Relaxed structures from a DFT study of these cases:
- tetrakis(tert-butoxo)hafnium adsorbed on a full inhibitor layer of ethanol (bound by EtOH → C2H5O* + ½ H2; 6.7 per nm²) on bare W(110)
- the reaction Hf(OtBu)4 → C16H35HfO4* + H* (by C-H scission; Hf(OtBu)4 = tetrakis(tert-butoxo)hafnium) at a full inhibitor layer of ethanol (bound by EtOH → C2H5O* + ½ H2; 6.7 per nm²) on bare W(110)
- the reaction [C2H5O]* + Hf(OtBu)4 → OtBu* + [C2H5O]Hf(OtBu)3 (Hf(OtBu)4 = tetrakis(tert-butoxo)hafnium) at a full inhibitor layer of ethanol (bound by EtOH → C2H5O* + ½ H2; 6.7 per nm²) on bare W(110)
- the reaction Hf(OtBu)4 → Hf(OtBu)3* + OtBu* (Hf(OtBu)4 = tetrakis(tert-butoxo)hafnium) at a full inhibitor layer of ethanol (bound by EtOH → C2H5O* + ½ H2; 6.7 per nm²) on bare W(110)
- tetrakis(tert-butoxo)hafnium adsorbed on a full inhibitor layer of ethanol (bound by EtOH → C2H5O* + ½ H2; 6.7 per nm²), less one molecule per cell, on bare W(110)
- the reaction Hf(OtBu)4 → C16H35HfO4* + H* (by C-H scission; Hf(OtBu)4 = tetrakis(tert-butoxo)hafnium) at a full inhibitor layer of ethanol (bound by EtOH → C2H5O* + ½ H2; 6.7 per nm²), less one molecule per cell, on bare W(110)
- the reaction Hf(OtBu)4 → Hf(OtBu)3* + OtBu* (Hf(OtBu)4 = tetrakis(tert-butoxo)hafnium) at a full inhibitor layer of ethanol (bound by EtOH → C2H5O* + ½ H2; 6.7 per nm²), less one molecule per cell, on bare W(110)
- the reaction [C2H5O]* + Hf(OtBu)4 → OtBu* + [C2H5O]Hf(OtBu)3 (Hf(OtBu)4 = tetrakis(tert-butoxo)hafnium) at a full inhibitor layer of ethanol (bound by EtOH → C2H5O* + ½ H2; 6.7 per nm²), less one molecule per cell, on bare W(110)

They can include metastable forms and reference structures, such as a clean host or a free molecule. Learned potentials proposed many of the starting structures, and made any amorphous part.

A slab (C34H81HfO13W84), relaxed in r2SCAN+rVV10 with the first 42 atoms held:
213
Lattice="12.9382 0 0 -5.9863 11.47 0 0 0 32.5" pbc="T T F"
W 3.862 0.273 6
W 11.586 0.819 6
W 6.373 1.365 6
W 1.159 1.912 6
W 8.883 2.458 6
W 3.669 3.004 6
W -1.545 3.55 6
W 6.179 4.096 6
W 0.965 4.643 6
W 8.69 5.189 6
W 3.476 5.735 6
W -1.738 6.281 6
W 5.986 6.827 6
W 0.772 7.374 6
W 8.497 7.92 6
W 3.283 8.466 6
W -1.931 9.012 6
W 5.793 9.558 6
W 0.579 10.104 6
W -4.635 10.651 6
W 3.09 11.197 6
W 0 0 8.235
W 7.724 0.546 8.235
W 2.51 1.092 8.235
W 10.235 1.639 8.235
W 5.021 2.185 8.235
W -0.193 2.731 8.235
W 7.531 3.277 8.235
W 2.317 3.823 8.235
W 10.042 4.37 8.235
W 4.828 4.916 8.235
W -0.386 5.462 8.235
W 7.338 6.008 8.235
W 2.124 6.554 8.235
W -3.09 7.101 8.235
W 4.635 7.647 8.235
W -0.579 8.193 8.235
W 7.145 8.739 8.235
W 1.931 9.285 8.235
W -3.283 9.832 8.235
W 4.441 10.378 8.235
W -0.772 10.924 8.235
W 8.883 2.468 10.442
W 3.873 0.275 10.49
W 11.566 0.795 10.489
W 6.372 1.383 10.465
W 1.16 1.899 10.468
W 3.681 3.02 10.515
W -1.549 3.54 10.473
W 6.18 4.118 10.486
W 0.955 4.628 10.467
W 8.693 5.207 10.472
W 3.469 5.744 10.461
W -1.728 6.293 10.461
W 5.975 6.827 10.476
W 0.759 7.36 10.471
W 8.497 7.919 10.483
W 3.294 8.479 10.486
W -1.932 9.007 10.48
W 5.781 9.546 10.528
W 0.576 10.088 10.466
W -4.637 10.645 10.468
W 3.094 11.198 10.469
W 7.73 0.565 12.516
W 10.054 4.389 12.524
W 0.063 0.036 12.64
W 2.424 1.01 12.646
W -0.305 2.667 12.635
W 7.522 3.278 12.641
W 2.351 3.792 12.638
W 2.112 6.442 12.565
W -0.533 8.137 12.649
W 7.103 8.701 12.639
W 1.877 9.329 12.644
W -3.178 9.847 12.637
W 10.254 1.626 12.696
W 5.126 2.212 12.709
W -0.345 5.425 12.692
W 7.352 6.074 12.655
W -3.066 7.115 12.692
W 4.576 7.646 12.715
W -0.807 10.965 12.679
W 4.788 4.893 12.793
W 4.287 10.378 12.834
H 3.822 6.308 13.777
O 2.49 2.381 14.235
O 7.653 4.717 14.248
O 6.826 10.144 14.235
O 5.023 0.837 14.326
O -0.188 3.971 14.301
O -3.267 8.489 14.323
O 0.749 8.637 14.331
O 10.279 0.362 14.419
O 4.16 8.949 14.411
H 9.615 5.053 14.834
C 4.934 4.038 14.9
H 1 6.668 14.919
H 4.292 3.16 14.997
H 5.961 3.692 15.017
H 8.479 1.05 15.097
H -4.354 10.685 15.116
H 0.917 1.539 15.24
H 6.762 1.501 15.192
H 10.905 3.631 15.154
C 8.597 4.949 15.276
C 1.265 7.686 15.27
H 2.35 7.782 15.258
H -1.428 8.614 15.257
C 9.261 0.359 15.429
C -5.287 10.192 15.417
C 5.819 1.029 15.5
C 1.782 2.175 15.462
C -0.987 3.754 15.461
H 5.501 6.659 15.516
C -2.486 8.769 15.486
H 2.821 10.837 15.478
H 2.858 5.756 15.613
H 0.504 10.463 15.55
H 8.389 5.932 15.709
H 5.694 8.569 15.723
C 4.77 9.147 15.691
H 7.883 9.16 15.672
H -2.598 9.835 15.714
H 5.039 10.191 15.744
H 8.722 2.897 15.788
H 1.401 3.142 15.785
H -0.688 2.8 15.909
H -1.067 5.829 15.926
H 5.311 1.751 16.138
H 3.044 0.592 16.224
C 4.692 4.799 16.225
C 0.072 11.206 16.222
H 12.539 0.356 16.334
C 8.548 3.844 16.296
C -0.798 4.896 16.425
C 3.239 5.171 16.446
H 6.632 5.673 16.433
C 5.6 6.001 16.378
C 2.662 1.569 16.527
H 2.637 4.271 16.538
H -2.749 6.877 16.504
H -0.861 10.806 16.625
C 7.071 10.91 16.62
H 10.386 1.691 16.701
H 3.51 2.215 16.747
H 0.245 4.969 16.739
H -0.327 7.691 16.749
C -2.916 7.939 16.678
C 0.74 7.881 16.679
C 9.781 0.788 16.787
H 7.575 3.8 16.791
H 3.594 7.749 16.871
H -3.972 8.082 16.915
C 3.896 8.792 16.872
H 3.002 9.414 16.922
H 0.936 8.888 17.044
H 9.324 3.981 17.052
H 0.75 11.379 17.062
H 6.39 10.29 17.201
H 10.382 0.014 17.262
O 5.043 3.895 17.295
H -1.42 4.776 17.317
H 5.369 6.544 17.299
H 1.246 7.177 17.343
H -5.037 11.174 17.277
H 8.936 1.011 17.445
H 3.133 5.738 17.375
H 2.088 1.459 17.45
H -2.338 8.234 17.559
H 4.472 8.965 17.787
H 8.328 5.775 18.397
H -1.634 10.592 18.667
H 1.434 5.081 18.981
Hf 5.173 3.48 19.161
O 5.154 1.538 19.303
H 3.264 6.783 19.336
H 0.791 10.902 19.264
H 9.308 3.637 19.351
C 8.128 6.128 19.41
H 7.234 6.756 19.382
H -2.895 11.381 19.626
H 8.972 6.739 19.739
C -1.908 10.915 19.673
O 6.801 4.202 19.883
O 3.682 4.264 20.079
C 1.392 4.922 20.06
C 5.108 0.442 20.197
H 1.068 3.895 20.244
C 7.907 4.943 20.349
H -1.967 10.036 20.318
C 0.509 11.275 20.25
C 9.127 4.026 20.355
C 3.238 6.587 20.41
H 0.649 5.603 20.483
H 7.233 0.548 20.562
H 10.019 4.562 20.688
C 2.767 5.159 20.679
H 4.245 6.729 20.811
H 2.573 7.317 20.876
H 8.959 3.181 21.025
H 0.533 10.441 20.955
H 3.729 1.441 21.527
C 4.703 0.95 21.58
H 6.703 6.064 21.747
C 7.59 5.427 21.761
H 5.437 1.676 21.943
C 2.744 4.876 22.178
H 8.422 5.998 22.179
H 4.643 0.135 22.305
H 2.44 3.844 22.359
H 7.392 4.573 22.412
H 3.74 5.023 22.6
H 2.046 5.54 22.691

A slab (C34H81HfO13W84), relaxed in r2SCAN+rVV10 with the first 42 atoms held:
213
Lattice="12.9382 0 0 -5.9863 11.47 0 0 0 32.5" pbc="T T F"
W 3.862 0.273 6
W 11.586 0.819 6
W 6.373 1.365 6
W 1.159 1.912 6
W 8.883 2.458 6
W 3.669 3.004 6
W -1.545 3.55 6
W 6.179 4.096 6
W 0.965 4.643 6
W 8.69 5.189 6
W 3.476 5.735 6
W -1.738 6.281 6
W 5.986 6.827 6
W 0.772 7.374 6
W 8.497 7.92 6
W 3.283 8.466 6
W -1.931 9.012 6
W 5.793 9.558 6
W 0.579 10.104 6
W -4.635 10.651 6
W 3.09 11.197 6
W 0 0 8.235
W 7.724 0.546 8.235
W 2.51 1.092 8.235
W 10.235 1.639 8.235
W 5.021 2.185 8.235
W -0.193 2.731 8.235
W 7.531 3.277 8.235
W 2.317 3.823 8.235
W 10.042 4.37 8.235
W 4.828 4.916 8.235
W -0.386 5.462 8.235
W 7.338 6.008 8.235
W 2.124 6.554 8.235
W -3.09 7.101 8.235
W 4.635 7.647 8.235
W -0.579 8.193 8.235
W 7.145 8.739 8.235
W 1.931 9.285 8.235
W -3.283 9.832 8.235
W 4.441 10.378 8.235
W -0.772 10.924 8.235
W 3.875 0.275 10.491
W 11.568 0.804 10.488
W 6.368 1.38 10.459
W 1.167 1.903 10.46
W 8.885 2.479 10.45
W 3.684 3.027 10.523
W -1.544 3.55 10.474
W 6.17 4.103 10.471
W 0.956 4.628 10.468
W 8.698 5.204 10.472
W 3.47 5.739 10.471
W -1.735 6.279 10.476
W 5.976 6.821 10.477
W 0.757 7.353 10.481
W 8.505 7.927 10.472
W 3.296 8.475 10.493
W -1.931 9.006 10.481
W 5.78 9.548 10.526
W 0.575 10.082 10.466
W -4.638 10.647 10.463
W 3.094 11.192 10.457
W 7.74 0.539 12.505
W 0.071 0.045 12.631
W 2.429 1.02 12.637
W -0.289 2.683 12.623
W 7.537 3.234 12.628
W 2.36 3.794 12.639
W 9.988 4.421 12.624
W 7.31 6.109 12.571
W 2.113 6.421 12.582
W 7.101 8.739 12.635
W 1.881 9.325 12.641
W -3.176 9.85 12.638
W 10.27 1.586 12.661
W 5.139 2.2 12.713
W -0.377 5.414 12.701
W -3.1 7.107 12.704
W 4.585 7.651 12.734
W -0.537 8.126 12.652
W -0.808 10.955 12.68
W 4.886 4.908 12.843
W 4.299 10.387 12.842
H 3.834 6.295 13.78
O 2.613 2.397 14.231
O 6.816 10.158 14.238
O 5.08 0.824 14.33
O 8.796 3.77 14.286
O -0.204 3.971 14.31
O -3.287 8.499 14.319
O 0.759 8.614 14.324
O 10.315 0.431 14.43
O 4.123 8.97 14.407
H 1.055 6.637 14.877
H 4.552 3.223 15.041
C 5.126 4.156 14.983
H 6.168 3.855 15.109
H 7.746 5.352 15.109
H -4.355 10.684 15.112
H 6.876 1.376 15.153
H 1.021 1.546 15.202
H 8.732 1.493 15.166
H 10.894 3.604 15.183
C 8.614 4.714 15.343
C 1.28 7.659 15.253
H 2.36 7.791 15.269
H -1.454 8.612 15.265
C 9.308 0.605 15.442
C 1.875 2.19 15.443
H 9.486 5.375 15.361
C -5.296 10.21 15.418
H 2.65 11.209 15.423
C 5.904 0.995 15.487
C -0.993 3.706 15.47
C -2.515 8.757 15.492
H 0.469 10.399 15.612
H 3.026 5.915 15.653
H 5.638 6.729 15.673
C 4.717 9.197 15.692
H 7.856 9.178 15.692
H -2.634 9.816 15.744
H 4.997 10.239 15.717
H 1.471 3.153 15.753
H 5.633 8.609 15.755
H -0.683 2.734 15.868
H -1.037 5.758 16.023
H 5.456 1.774 16.106
H 3.117 0.611 16.226
H 12.561 0.411 16.294
C 4.785 4.866 16.311
C 0.065 11.182 16.254
H 2.703 4.335 16.358
C 3.32 5.225 16.439
C 2.741 1.593 16.521
C -0.79 4.801 16.484
H -2.742 6.845 16.486
C 5.656 6.087 16.552
H -0.895 10.848 16.65
C 7.068 10.959 16.603
H 3.59 2.237 16.746
H 7.597 3.334 16.663
C 8.462 4 16.664
H 6.683 5.786 16.736
H -0.352 7.611 16.684
C 0.715 7.807 16.651
C -2.95 7.898 16.663
C 9.869 0.824 16.833
H 10.588 1.645 16.838
H 0.251 4.844 16.814
H 2.908 9.501 16.838
H 9.357 3.416 16.875
H 3.527 7.842 16.91
H -4.018 8 16.866
C 3.811 8.889 16.861
H 0.895 8.804 17.052
H 0.738 11.338 17.104
H 6.366 10.365 17.185
H 4.367 11.413 17.246
H 1.206 7.084 17.307
H -5.042 11.217 17.265
H 2.157 1.492 17.44
O 5.068 3.936 17.378
H -1.429 4.655 17.36
H 3.135 5.683 17.415
H 5.309 6.642 17.429
H 9.045 1.097 17.498
H 8.325 4.716 17.477
H -2.408 8.205 17.562
H 4.352 9.123 17.784
H -2.434 10.985 18.552
H 1.561 5.061 19.067
H -0.812 10.521 19.087
H 9.412 3.225 19.304
Hf 5.185 3.537 19.253
H 3.214 6.963 19.258
H 8.9 5.693 19.397
C -1.807 10.81 19.429
O 4.778 1.652 19.476
H 2.206 1.174 19.897
O 6.95 3.961 19.906
H -2.233 9.984 20.004
O 3.889 4.575 20.203
C 1.541 4.99 20.157
C 4.256 0.607 20.277
C 3.211 6.858 20.344
C 9.138 3.136 20.356
H 1.326 3.955 20.429
C 8.607 5.59 20.443
H 8.74 2.132 20.525
H 0.734 5.625 20.53
C 8.085 4.181 20.715
C 2.887 5.418 20.737
H 7.827 6.324 20.656
H 4.198 7.135 20.72
C 2.862 1.007 20.755
H 2.473 7.55 20.755
H 10.038 3.26 20.962
H 6.198 0.173 21.112
H 9.475 5.812 21.068
H 2.915 1.934 21.331
H 2.422 0.23 21.383
C 5.189 0.398 21.466
H 5.23 1.305 22.075
H -1.137 11.045 22.098
C 7.668 4.041 22.177
C 2.895 5.262 22.254
H 7.276 3.038 22.359
H 6.886 4.767 22.412
H 2.692 4.224 22.526
H 3.872 5.539 22.654
H 2.136 5.897 22.717
H 8.512 4.21 22.849

A slab (C18H45O9W84), relaxed in r2SCAN+rVV10 with the first 42 atoms held:
156
Lattice="12.9382 0 0 -5.9863 11.47 0 0 0 25" pbc="T T F"
W 3.862 0.273 6
W 11.586 0.819 6
W 6.373 1.365 6
W 1.159 1.912 6
W 8.883 2.458 6
W 3.669 3.004 6
W -1.545 3.55 6
W 6.179 4.096 6
W 0.965 4.643 6
W 8.69 5.189 6
W 3.476 5.735 6
W -1.738 6.281 6
W 5.986 6.827 6
W 0.772 7.374 6
W 8.497 7.92 6
W 3.283 8.466 6
W -1.931 9.012 6
W 5.793 9.558 6
W 0.579 10.104 6
W -4.635 10.651 6
W 3.09 11.197 6
W 0 0 8.235
W 7.724 0.546 8.235
W 2.51 1.092 8.235
W 10.235 1.639 8.235
W 5.021 2.185 8.235
W -0.193 2.731 8.235
W 7.531 3.277 8.235
W 2.317 3.823 8.235
W 10.042 4.37 8.235
W 4.828 4.916 8.235
W -0.386 5.462 8.235
W 7.338 6.008 8.235
W 2.124 6.554 8.235
W -3.09 7.101 8.235
W 4.635 7.647 8.235
W -0.579 8.193 8.235
W 7.145 8.739 8.235
W 1.931 9.285 8.235
W -3.283 9.832 8.235
W 4.441 10.378 8.235
W -0.772 10.924 8.235
W 3.871 0.279 10.486
W 11.568 0.81 10.506
W 6.361 1.387 10.473
W 1.163 1.902 10.46
W 8.883 2.482 10.464
W 3.676 3.014 10.494
W -1.544 3.546 10.486
W 6.169 4.09 10.471
W 0.953 4.637 10.461
W 8.703 5.193 10.479
W 3.482 5.744 10.456
W -1.738 6.274 10.48
W 5.996 6.835 10.457
W 0.759 7.361 10.478
W 8.513 7.925 10.469
W 3.297 8.481 10.495
W -1.929 9.002 10.481
W 5.783 9.552 10.536
W 0.576 10.087 10.462
W -4.641 10.648 10.465
W 3.094 11.203 10.461
W 7.722 0.565 12.508
W 0.092 0.042 12.65
W 2.435 1.018 12.627
W -0.239 2.693 12.643
W 2.408 3.839 12.59
W 4.897 4.979 12.614
W 7.315 6.102 12.578
W 2.164 6.449 12.57
W 7.14 8.734 12.636
W 1.889 9.344 12.632
W -3.168 9.836 12.649
W -0.826 10.942 12.65
W 10.277 1.595 12.683
W 7.502 3.25 12.694
W 9.985 4.417 12.665
W -0.371 5.413 12.693
W -3.1 7.089 12.693
W 4.611 7.648 12.717
W -0.518 8.122 12.659
W 5.088 2.203 12.803
W 4.297 10.407 12.846
O 3.141 2.438 14.047
O 6.875 10.11 14.237
O 8.727 3.789 14.343
O -0.104 4.02 14.323
O -3.25 8.468 14.312
O 0.874 8.559 14.336
O 5.165 0.706 14.354
O 4.315 8.9 14.361
O 10.384 0.4 14.46
H 7.127 0.457 14.844
H 8.107 5.652 15.012
H 0.892 6.597 15.002
H 2.473 7.412 14.979
H 8.745 1.364 15.208
H 11.008 3.677 15.235
C 1.401 7.549 15.207
H -1.408 8.29 15.239
H -4.259 10.28 15.21
C 6.177 0.685 15.344
C 2.786 2.825 15.4
H 1.695 2.874 15.421
C 8.408 4.665 15.421
C 9.404 0.541 15.498
H 0.653 0.947 15.495
C -0.869 3.779 15.502
H 3.176 3.841 15.539
C -2.434 8.605 15.476
C -5.323 10.287 15.455
H 2.823 11.091 15.545
H 6.413 3.947 15.736
H 6.219 7.473 15.679
H -2.387 9.666 15.741
H 6.274 1.684 15.779
C 4.609 8.907 15.756
H -0.551 2.813 15.911
H -0.094 10.12 15.912
H 9.33 4.832 15.989
H 4.64 6.758 15.981
H 5.242 9.771 15.961
C 0.322 0.119 16.128
H -0.955 5.843 16.082
H 7.397 9.427 16.095
H 3.095 0.85 16.177
C 5.271 7.624 16.202
H 12.192 0.223 16.27
C 7.327 4.109 16.315
H -3.008 6.729 16.349
H 3.664 9.053 16.291
C 3.312 1.884 16.449
C -0.059 11.097 16.391
C -0.654 4.884 16.51
H 4.386 1.994 16.583
C -2.992 7.784 16.617
C 1.233 7.904 16.67
H 10.617 1.736 16.836
H 7.642 3.165 16.767
H 0.398 4.947 16.798
C 9.965 0.862 16.869
H 0.178 7.943 16.948
H -4.009 8.091 16.864
H 1.68 8.871 16.899
H -0.989 11.271 16.932
H 0.828 0.183 17.095
H 7.112 4.821 17.116
H 0.761 11.099 17.114
H 10.507 0.03 17.318
H 1.72 7.142 17.284
H 5.455 7.662 17.28
H 2.821 2.108 17.4
H -1.25 4.703 17.408
H 9.123 1.099 17.527
H -2.368 7.905 17.507

A slab (C18H45O9W84), relaxed in r2SCAN+rVV10 with the first 42 atoms held:
156
Lattice="12.9382 0 0 -5.9863 11.47 0 0 0 25" pbc="T T F"
W 3.862 0.273 6
W 11.586 0.819 6
W 6.373 1.365 6
W 1.159 1.912 6
W 8.883 2.458 6
W 3.669 3.004 6
W -1.545 3.55 6
W 6.179 4.096 6
W 0.965 4.643 6
W 8.69 5.189 6
W 3.476 5.735 6
W -1.738 6.281 6
W 5.986 6.827 6
W 0.772 7.374 6
W 8.497 7.92 6
W 3.283 8.466 6
W -1.931 9.012 6
W 5.793 9.558 6
W 0.579 10.104 6
W -4.635 10.651 6
W 3.09 11.197 6
W 0 0 8.235
W 7.724 0.546 8.235
W 2.51 1.092 8.235
W 10.235 1.639 8.235
W 5.021 2.185 8.235
W -0.193 2.731 8.235
W 7.531 3.277 8.235
W 2.317 3.823 8.235
W 10.042 4.37 8.235
W 4.828 4.916 8.235
W -0.386 5.462 8.235
W 7.338 6.008 8.235
W 2.124 6.554 8.235
W -3.09 7.101 8.235
W 4.635 7.647 8.235
W -0.579 8.193 8.235
W 7.145 8.739 8.235
W 1.931 9.285 8.235
W -3.283 9.832 8.235
W 4.441 10.378 8.235
W -0.772 10.924 8.235
W -1.54 3.557 10.445
W 3.296 8.476 10.439
W 3.865 0.29 10.483
W 11.581 0.828 10.484
W 6.375 1.369 10.467
W 1.172 1.925 10.49
W 8.885 2.48 10.463
W 3.675 3.003 10.507
W 6.181 4.099 10.504
W 0.973 4.65 10.46
W 8.699 5.2 10.477
W 3.469 5.706 10.497
W -1.728 6.3 10.475
W 5.994 6.837 10.471
W 0.787 7.384 10.467
W 8.501 7.919 10.481
W -1.924 9.024 10.489
W 5.796 9.572 10.491
W 0.577 10.088 10.468
W -4.646 10.667 10.476
W 3.096 11.195 10.469
W 2.138 6.559 12.534
W 7.771 0.572 12.562
W 2.43 1.059 12.625
W 10.282 1.665 12.64
W -0.212 2.772 12.558
W 7.515 3.234 12.641
W 10.052 4.398 12.628
W 4.835 4.885 12.615
W -0.412 5.487 12.59
W -3.059 7.137 12.634
W 4.69 7.685 12.645
W 7.173 8.75 12.621
W -3.18 9.926 12.644
W 4.375 10.289 12.627
W -0.771 10.99 12.623
W 7.425 6.124 12.741
W -0.509 8.193 12.745
W 1.932 9.33 12.675
W 0.036 0.041 12.796
W 5.071 2.27 12.761
W 2.185 3.92 12.99
O 11.009 0.177 14.121
O 3.315 2.24 14.106
O 8.317 4.598 14.081
O 5.615 6.208 14.091
O -2.345 8.442 14.117
O 7.542 9.961 14.314
O 5.491 0.604 14.357
O 0.806 8.802 14.411
H 7.455 1.063 14.822
O 1.763 4.163 14.877
H 1.782 7.05 14.962
H 0.153 5.445 15.064
C 6.606 0.451 15.226
H 0.917 10.871 15.228
H 5.881 9.313 15.349
H 9.44 0.204 15.43
H 9.9 4.523 15.404
C 8.818 4.711 15.434
C 1.291 7.934 15.423
C 10.534 0.246 15.483
H 1.892 0.402 15.485
C 3.29 2.027 15.541
H -0.149 3.758 15.487
C 5.518 6.304 15.53
C -2.448 8.275 15.539
H 7.326 8.331 15.518
C 6.969 9.368 15.487
H 10.659 2.387 15.616
C 0.608 4.555 15.557
H 3.649 5.257 15.727
H 8.68 5.755 15.732
H 3.105 9.028 15.714
H 4.144 1.399 15.756
H 1.154 1.97 15.815
H 5.078 4.231 15.797
H -1.918 7.349 15.792
H 5.092 7.285 15.762
H -3.509 8.137 15.776
H 6.538 6.273 15.925
H -2.374 10.386 15.933
C 2.03 1.353 16.003
H 8.275 2.727 16.001
H 3.404 3 16.01
H 0.437 7.551 15.997
H -0.809 9.576 16.023
H 4.89 10.827 16.015
C 4.673 5.2 16.098
C 11.001 1.507 16.166
H 12.09 1.548 16.214
C 2.278 8.647 16.321
C -1.869 9.472 16.253
C 8.13 3.747 16.357
H 7.061 3.947 16.408
C 6.328 0.914 16.643
H 6.032 1.961 16.68
H 1.806 9.485 16.842
C 7.337 10.072 16.772
H 7.005 11.109 16.779
H -4.525 10.058 16.94
C 0.914 4.862 17.01
H 5.541 0.309 17.099
H 2.11 1.156 17.078
H 1.646 5.667 17.096
H 2.675 7.956 17.07
H 7.236 0.794 17.241
H 10.603 1.542 17.184
H 4.662 5.258 17.192
H -1.992 9.358 17.334
H 8.552 3.829 17.363
H 1.322 3.977 17.506
H 0.004 5.164 17.535
H 6.853 9.553 17.605

A slab (C34H81HfO13W84), relaxed in r2SCAN+rVV10 with the first 42 atoms held:
213
Lattice="12.9382 0 0 -5.9863 11.47 0 0 0 32.5" pbc="T T F"
W 3.862 0.273 6
W 11.586 0.819 6
W 6.373 1.365 6
W 1.159 1.912 6
W 8.883 2.458 6
W 3.669 3.004 6
W -1.545 3.55 6
W 6.179 4.096 6
W 0.965 4.643 6
W 8.69 5.189 6
W 3.476 5.735 6
W -1.738 6.281 6
W 5.986 6.827 6
W 0.772 7.374 6
W 8.497 7.92 6
W 3.283 8.466 6
W -1.931 9.012 6
W 5.793 9.558 6
W 0.579 10.104 6
W -4.635 10.651 6
W 3.09 11.197 6
W 0 0 8.235
W 7.724 0.546 8.235
W 2.51 1.092 8.235
W 10.235 1.639 8.235
W 5.021 2.185 8.235
W -0.193 2.731 8.235
W 7.531 3.277 8.235
W 2.317 3.823 8.235
W 10.042 4.37 8.235
W 4.828 4.916 8.235
W -0.386 5.462 8.235
W 7.338 6.008 8.235
W 2.124 6.554 8.235
W -3.09 7.101 8.235
W 4.635 7.647 8.235
W -0.579 8.193 8.235
W 7.145 8.739 8.235
W 1.931 9.285 8.235
W -3.283 9.832 8.235
W 4.441 10.378 8.235
W -0.772 10.924 8.235
W 0.574 10.083 10.448
W 3.861 0.275 10.495
W 11.569 0.815 10.489
W 6.369 1.364 10.457
W 1.161 1.914 10.475
W 8.89 2.479 10.471
W 3.665 2.995 10.491
W -1.548 3.55 10.462
W 6.181 4.109 10.488
W 0.962 4.645 10.455
W 8.707 5.21 10.494
W 3.476 5.727 10.475
W -1.737 6.28 10.478
W 5.999 6.843 10.477
W 0.774 7.37 10.474
W 8.509 7.921 10.494
W 3.292 8.47 10.451
W -1.933 9.007 10.483
W 5.793 9.554 10.499
W -4.639 10.664 10.484
W 3.096 11.187 10.471
W 7.71 0.538 12.523
W -0.288 2.725 12.577
W 7.512 3.207 12.634
W 4.781 4.818 12.643
W -0.426 5.461 12.617
W 2.134 6.481 12.567
W 4.653 7.655 12.636
W -0.502 8.171 12.649
W 0.07 0.05 12.669
W 2.394 1.076 12.715
W 10.262 1.644 12.701
W 5.113 2.232 12.681
W 2.349 3.841 12.702
W 10.031 4.418 12.655
W 7.369 6.137 12.701
W -3.065 7.191 12.748
W 7.116 8.773 12.658
W 1.939 9.311 12.677
W -3.199 9.885 12.655
W 4.33 10.312 12.676
W -0.802 10.967 12.662
O 8.282 4.616 13.998
O 5.577 6.16 14.046
O 6.861 10.113 14.234
O 10.364 0.227 14.274
O 5.001 0.801 14.291
O 2.333 2.535 14.322
O -3.173 8.561 14.333
O 0.759 8.712 14.32
H 1.438 6.849 14.951
H 0.428 2.272 15.095
H 2.509 11.439 15.099
H 6.821 1.216 15.152
H -1.364 9.065 15.211
C 9.539 0.089 15.432
C 5.883 0.706 15.421
C 1.399 2.705 15.405
C 1.125 7.825 15.385
H -4.449 10.522 15.414
C 8.402 4.781 15.459
H 3.28 5.866 15.465
C 5.338 6.514 15.465
H 5.105 7.587 15.463
C -2.361 8.724 15.518
C 7.481 10.111 15.539
H 1.253 3.778 15.56
H 3.118 8.564 15.62
H 0.117 11.114 15.585
H 6.39 4.109 15.713
H 9.42 4.479 15.711
H 8.295 5.845 15.67
H -1.923 6.633 15.698
H 9.552 2.197 15.794
H 7.559 9.07 15.875
H 3.829 10.626 15.927
H 4.422 4.632 15.991
C 4.203 5.702 16.024
H 6.271 6.401 16.03
H 0.231 7.613 15.977
H 12.533 0.486 16.082
H -2.813 9.533 16.102
H 7.594 2.915 16.186
C 7.364 3.978 16.185
H -1.357 4.398 16.202
C 2.216 8.432 16.223
C -2.323 7.446 16.314
C 9.693 1.269 16.355
H 4.954 2.352 16.416
H 2.152 1.005 16.491
C 6.677 10.953 16.491
C 5.27 1.333 16.643
H 1.902 9.408 16.598
C 1.907 2.054 16.665
H -3.325 7.188 16.683
H 5.696 10.515 16.665
H 10.681 1.293 16.812
H 4.408 0.763 16.989
H 2.796 2.571 17.023
H 4.036 5.982 17.066
H 2.44 7.798 17.082
H 8.947 1.222 17.153
H -0.845 3.069 17.237
C -1.144 4.127 17.247
H 7.307 4.362 17.206
H -1.662 7.568 17.177
H 1.146 2.114 17.446
H 6.005 1.374 17.451
O 7.706 6.82 17.503
H -5.748 11.024 17.452
O -0.063 4.903 17.702
H 9.77 3.619 17.834
H 0.137 9.853 17.774
H -2.77 5.323 18.048
H 5.948 8.739 17.955
C 10.567 4.308 18.12
H -4.423 9.264 18.07
H 4.325 3.429 18.352
H 5.196 4.929 18.704
H 5.35 7.24 18.673
C 7.512 7.439 18.707
H -1.327 9.446 18.684
C 6.089 8.039 18.782
C -0.308 9.829 18.771
C -4.395 8.575 18.918
H 2.432 9.537 18.884
H -3.392 8.144 18.968
O 0.585 7.641 19.137
H -2.112 4.105 19.162
C 4.719 4.056 19.152
H -0.356 10.85 19.155
O 2.607 5.166 19.336
Hf 0.748 5.714 19.27
H 5.483 3.489 19.691
H 5.894 8.565 19.723
C 0.516 8.94 19.702
H 6.978 5.619 19.767
H 8.697 6.019 19.821
H -4.576 9.141 19.838
H 2.559 2.574 19.898
C 7.69 6.438 19.87
C 1.937 9.478 19.854
C 3.591 4.463 20.091
H 1.932 10.473 20.304
H 2.523 8.813 20.492
C 2.946 3.218 20.692
H 4.523 6.296 20.751
O -0.112 5.1 20.853
H 7.551 6.901 20.853
H -1.171 8.43 20.945
H 11.367 2.904 21.129
C -0.167 8.843 21.063
C 4.1 5.391 21.19
H 3.667 2.647 21.28
H 2.117 3.501 21.343
H 10.214 5.14 21.29
H -0.249 9.826 21.531
H 0.404 8.19 21.727
H 4.875 4.905 21.787
H 0.016 2.665 21.878
H 3.277 5.672 21.852
C -0.946 3.169 21.984
C -0.754 4.681 22.05
C -2.099 5.39 22.147
H -1.957 6.472 22.165
H -1.431 2.803 22.891
H 1.109 4.563 23.146
H -2.626 5.095 23.056
C 0.142 5.061 23.226
H 0.306 6.14 23.238
H -0.319 4.771 24.172
